Relaxed structures: W(110) on V2C(111) (ζ-Fe2N structure)

The metal film is strained to fit the substrate, and the learned potential PET-MAD placed it. DFT then relaxed the substrate's upper half and the film's two nearest planes, with the rest of the film rigid.

The substrate's slab alone (24 C and 48 V atoms), relaxed in r2SCAN+rVV10:
72
Lattice="6.7244 0 0 0.6934 13.2645 0 0 0 27.4655" pbc="T T F"
V 2.548 0.775 5.5
V 6.256 7.407 5.5
V 5.268 0.414 6.039
V 2.252 7.047 6.039
C 3.93 1.931 6.113
C 2.402 5.074 6.149
C 0.915 8.563 6.113
C 6.111 11.706 6.149
V 4.353 5.203 6.28
V 1.338 11.836 6.28
V 0.477 4.966 6.545
V 4.186 11.598 6.545
C 0.525 3.021 6.844
V 2.511 3.2 6.836
C 4.234 9.653 6.844
V 6.22 9.832 6.836
C 5.784 6.359 6.992
C 2.768 12.991 6.992
V 5.3 2.971 7.198
V 2.284 9.604 7.198
V 0.631 1.109 7.429
V 4.34 7.741 7.429
V 3.469 0.838 7.928
V 0.453 7.47 7.928
V 2.506 5.711 8.219
V 6.215 12.343 8.219
V 5.359 5.434 8.692
V 2.343 12.066 8.692
V 0.711 3.531 8.929
V 4.42 10.163 8.929
C 0.234 0.142 9.151
C 5.45 3.458 9.151
C 3.943 6.774 9.151
C 2.435 10.09 9.151
V 3.465 3.301 9.323
V 7.174 9.933 9.323
V 5.577 1.538 9.69
V 2.562 8.17 9.69
C 3.603 1.375 9.874
C 2.1 4.676 9.863
C 0.588 8.007 9.874
C 5.809 11.309 9.863
V 1.615 1.29 10.08
V 5.324 7.922 10.08
V 0.682 6.026 10.328
V 4.391 12.658 10.328
V 3.525 5.752 10.801
V 7.233 12.384 10.801
V 5.581 3.99 11.092
V 2.566 10.623 11.092
V 1.695 3.717 11.589
V 5.404 10.349 11.589
V 3.751 1.855 11.822
V 0.736 8.487 11.822
C 6.977 5.101 12.026
C 3.962 11.734 12.026
V 6.539 1.627 12.181
C 1.8 1.806 12.172
V 3.524 8.259 12.181
C 5.508 8.438 12.172
V 5.558 6.494 12.466
V 2.542 13.126 12.466
V 1.682 6.256 12.743
V 5.391 12.889 12.743
C 5.122 2.895 12.907
C 3.633 6.386 12.87
C 2.107 9.527 12.907
C 7.342 13.019 12.87
V 3.783 4.413 12.973
V 0.768 11.046 12.973
V 6.51 4.047 13.516
V 3.495 10.679 13.516

The strained film alone (52 W atoms), relaxed in r2SCAN+rVV10:
52
Lattice="6.7244 0 0 0.6934 13.2645 0 0 0 27.4655" pbc="T T F"
W 0.42 0.938 15.811
W 4.611 1.958 15.811
W 2.078 2.978 15.811
W 6.27 3.999 15.811
W 3.737 5.019 15.811
W 1.204 6.039 15.811
W 5.395 7.06 15.811
W 2.862 8.08 15.811
W 7.054 9.1 15.811
W 4.521 10.121 15.811
W 1.988 11.141 15.811
W 6.179 12.161 15.811
W 3.646 13.182 15.811
W 5.049 0.423 18.01
W 2.516 1.443 18.01
W 6.708 2.463 18.01
W 4.175 3.484 18.01
W 1.642 4.504 18.01
W 5.833 5.525 18.01
W 3.3 6.545 18.01
W 0.767 7.565 18.01
W 4.959 8.585 18.01
W 2.426 9.606 18.01
W 6.617 10.626 18.01
W 4.084 11.647 18.01
W 1.551 12.667 18.01
W 0.42 0.932 20.281
W 4.612 1.952 20.281
W 2.079 2.973 20.281
W 6.27 3.993 20.281
W 3.737 5.013 20.281
W 1.204 6.034 20.281
W 5.396 7.054 20.281
W 2.863 8.075 20.281
W 7.054 9.095 20.281
W 4.521 10.115 20.281
W 1.988 11.136 20.281
W 6.18 12.156 20.281
W 3.647 13.176 20.281
W 5.049 0.422 22.517
W 2.516 1.442 22.517
W 6.707 2.463 22.517
W 4.174 3.483 22.517
W 1.641 4.503 22.517
W 5.833 5.524 22.517
W 3.3 6.544 22.517
W 0.767 7.564 22.517
W 4.958 8.585 22.517
W 2.425 9.605 22.517
W 6.617 10.625 22.517
W 4.084 11.646 22.517
W 1.551 12.666 22.517
